Relaxed structures from a DFT study of gaseous SiMe2(OSiMe3); name: dimethyl(trimethylsiloxo)silicon

They can include metastable forms and fragments. An ion may have rearranged or come apart. Learned potentials proposed many of the starting structures.

The neutral form of SiMe2(OSiMe3) (5 C, 15 H, 1 O and 2 Si atoms, doublet), relaxed in ωB97X-D3(BJ):
23
pbc="F F F"
Si -1.074 -1.423 -0.725
C -1.164 -2.073 1.037
H -1.655 -3.058 1.065
H -0.163 -2.18 1.483
H -1.748 -1.377 1.664
C -2.794 -1.247 -1.446
H -3.385 -0.547 -0.83
H -3.314 -2.217 -1.464
H -2.759 -0.854 -2.473
C 0.505 1.327 1.689
Si 0.922 0.843 -0.066
C 2.396 -0.304 -0.082
C 1.256 2.358 -1.098
O -0.38 0.069 -0.728
H 0.298 0.439 2.308
H 1.34 1.875 2.155
H -0.384 1.976 1.719
H 2.205 -1.21 0.516
H 2.636 -0.623 -1.109
H 3.286 0.193 0.336
H 1.486 2.081 -2.139
H 0.379 3.025 -1.111
H 2.111 2.927 -0.699

The cation of SiMe2(OSiMe3) (5 C, 15 H, 1 O and 2 Si atoms, charge +1, singlet), relaxed in ωB97X-D3(BJ):
23
pbc="F F F"
Si -1.448 -1.143 -0.196
C -1.601 -2.433 1.082
H -2.216 -3.276 0.732
H -0.611 -2.794 1.401
H -2.095 -1.995 1.968
C -2.647 -1.003 -1.56
H -3.671 -1.182 -1.193
H -2.428 -1.791 -2.303
H -2.588 -0.026 -2.06
C 0.859 1.635 1.787
Si 1.095 0.902 0.104
C 2.566 -0.213 -0.021
C 0.989 2.142 -1.264
O -0.269 -0.14 -0.117
H 0.85 0.861 2.571
H 1.69 2.324 2.013
H -0.075 2.214 1.852
H 2.559 -0.987 0.762
H 2.62 -0.707 -1.004
H 3.49 0.374 0.103
H 1.042 1.66 -2.253
H 0.059 2.729 -1.21
H 1.831 2.849 -1.195

The anion of SiMe2(OSiMe3) (5 C, 15 H, 1 O and 2 Si atoms, charge -1, singlet), relaxed in ωB97X-D3(BJ):
23
pbc="F F F"
Si -0.858 -1.629 -0.307
C -1.084 -2.514 1.404
H -1.583 -3.491 1.263
H -0.111 -2.708 1.888
H -1.699 -1.904 2.095
C -2.733 -1.268 -0.642
H -3.208 -0.764 0.223
H -3.274 -2.214 -0.834
H -2.867 -0.626 -1.53
C 0.778 2.481 0.876
Si 0.827 0.884 -0.127
C 2.482 0.054 0.205
C 0.769 1.355 -1.947
O -0.424 -0.033 0.315
H 0.838 2.26 1.955
H 1.616 3.15 0.613
H -0.166 3.021 0.695
H 2.581 -0.196 1.275
H 2.54 -0.887 -0.367
H 3.33 0.699 -0.083
H 0.793 0.44 -2.562
H -0.165 1.892 -2.178
H 1.621 1.998 -2.231

The neutral form of SiMe(OSiMe3) (4 C, 12 H, 1 O and 2 Si atoms, singlet), relaxed in ωB97X-D3(BJ):
19
pbc="F F F"
Si -1.948 1.125 0.733
C -1.605 2.744 1.647
H -1.037 3.428 0.992
H -2.525 3.251 1.98
H -0.968 2.546 2.528
C 1.344 0.115 -1.768
Si 0.356 -0.587 -0.353
C 1.474 -1.406 0.893
C -0.92 -1.795 -0.981
O -0.394 0.687 0.412
H 2.081 0.85 -1.408
H 1.889 -0.682 -2.3
H 0.688 0.62 -2.496
H 0.895 -1.801 1.743
H 2.022 -2.246 0.437
H 2.213 -0.692 1.289
H -1.605 -1.318 -1.7
H -0.429 -2.641 -1.489
H -1.53 -2.2 -0.158

The cation of SiMe(OSiMe3) (4 C, 12 H, 1 O and 2 Si atoms, charge +1, doublet), relaxed in ωB97X-D3(BJ):
19
pbc="F F F"
Si 0.567 -0.808 -2.102
C 2.172 -0.517 -2.989
H 2.195 -1.019 -3.966
H 2.974 -0.895 -2.332
H 2.277 0.576 -3.107
C -0.588 1.974 0.88
Si -0.547 0.132 0.758
C 0.412 -0.703 2.096
C -2.195 -0.639 0.42
O 0.394 -0.175 -0.695
H -1.088 2.432 0.013
H -1.152 2.268 1.781
H 0.424 2.397 0.969
H 0.488 -1.789 1.931
H -0.097 -0.549 3.062
H 1.428 -0.288 2.187
H -2.856 -0.491 1.29
H -2.115 -1.725 0.253
H -2.693 -0.181 -0.449

The anion of SiMe(OSiMe3) (4 C, 12 H, 1 O and 2 Si atoms, charge -1, doublet), relaxed in ωB97X-D3(BJ):
19
pbc="F F F"
Si -2.125 1.325 -0.518
C -1.101 2.924 -0.963
H -0.134 2.67 -1.438
H -1.668 3.561 -1.667
H -0.881 3.524 -0.06
C 1.259 -0.276 -1.042
Si 0.065 -0.583 0.38
C 1.088 -0.822 1.946
C -0.84 -2.196 0.04
O -0.942 0.656 0.606
H 1.867 0.624 -0.849
H 1.94 -1.131 -1.196
H 0.689 -0.105 -1.97
H 0.431 -1.028 2.808
H 1.795 -1.664 1.842
H 1.666 0.089 2.173
H -1.458 -2.089 -0.866
H -0.137 -3.035 -0.103
H -1.514 -2.443 0.877
